Relaxed surfaces of Be4Se3Te (P3m1)

Miller indices refer to the conventional cell with roughly a = 3.7 Å, c = 12.3 Å. A slab's termination, or an adsorbate's site, needn't be the most stable one. Unless it was free, the lattice is the bulk crystal's, which may come from another functional.

A (11-20) slab (24 Be, 18 Se and 6 Te atoms), relaxed in r2SCAN+rVV10:
48
Lattice="6.4459 0 0 0 12.2706 0 0 0 23.5638" pbc="T T F"
Te 4.414 11.277 6.667
Se 2.138 2.221 7.125
Se 4.33 5.185 7.159
Se 2.123 8.132 7.16
Be 2.503 0.135 7.389
Be 3.994 9.104 7.572
Be 3.987 3.148 7.666
Be 2.471 6.099 7.694
Be 5.302 12.184 8.762
Te 1.066 11.3 8.883
Se 5.385 2.152 9.007
Be 1.098 2.891 8.979
Be 5.34 5.902 8.99
Se 5.375 8.162 9.013
Be 1.094 8.847 8.979
Se 1.045 5.149 9.051
Te 4.295 11.3 10.775
Be 2.111 12.218 10.85
Se 2.144 2.173 10.861
Be 4.295 2.896 10.875
Se 4.284 5.151 10.858
Be 2.134 5.891 10.892
Se 2.137 8.144 10.87
Be 4.286 8.856 10.867
Se 5.367 2.173 12.703
Be 1.072 2.896 12.689
Se 1.061 5.151 12.706
Be 5.357 5.891 12.672
Se 5.36 8.144 12.694
Be 1.063 8.856 12.696
Be 5.334 12.218 12.714
Te 1.072 11.3 12.789
Se 4.268 5.149 14.513
Se 2.162 2.152 14.557
Be 4.321 2.891 14.585
Be 2.117 5.902 14.574
Se 2.152 8.162 14.55
Be 4.317 8.847 14.585
Te 4.289 11.3 14.68
Be 2.079 12.184 14.802
Be 0.765 3.148 15.898
Be 5.694 6.099 15.869
Be 0.771 9.104 15.992
Be 5.726 0.135 16.175
Se 5.361 2.221 16.438
Se 1.107 5.185 16.404
Se 5.346 8.132 16.404
Te 1.191 11.277 16.897

A (10-10) slab (16 Be, 12 Se and 4 Te atoms), relaxed in r2SCAN+rVV10 with the first 16 atoms held:
32
Lattice="3.7215 0 0 0 12.2706 0 0 0 25.0031" pbc="T T F"
Be 0 0 10.353
Se 0 2.224 10.353
Be 0 5.922 10.353
Se 0 8.166 10.353
Be 1.861 2.951 11.427
Se 1.861 5.193 11.427
Be 1.861 8.88 11.427
Te 1.861 11.323 11.427
Be 1.861 0 13.576
Se 1.861 2.224 13.576
Be 1.861 5.922 13.576
Se 1.861 8.166 13.576
Be 0 2.951 14.65
Se 0 5.193 14.65
Be 0 8.88 14.65
Te 0 11.323 14.65
Se 1.861 2.343 7.095
Se 1.861 8.191 7.112
Be 1.861 0.3 7.472
Be 1.861 6.2 7.708
Te 0 11.319 8.033
Be 0 2.894 8.186
Se 0 5.179 8.235
Be 0 8.812 8.166
Se 0 2.159 16.795
Be 0 5.867 16.81
Se 0 8.186 16.796
Be 0 12.111 16.957
Be 1.861 3.214 17.301
Be 1.861 9.219 17.374
Se 1.861 5.229 17.86
Te 1.861 11.366 18.256
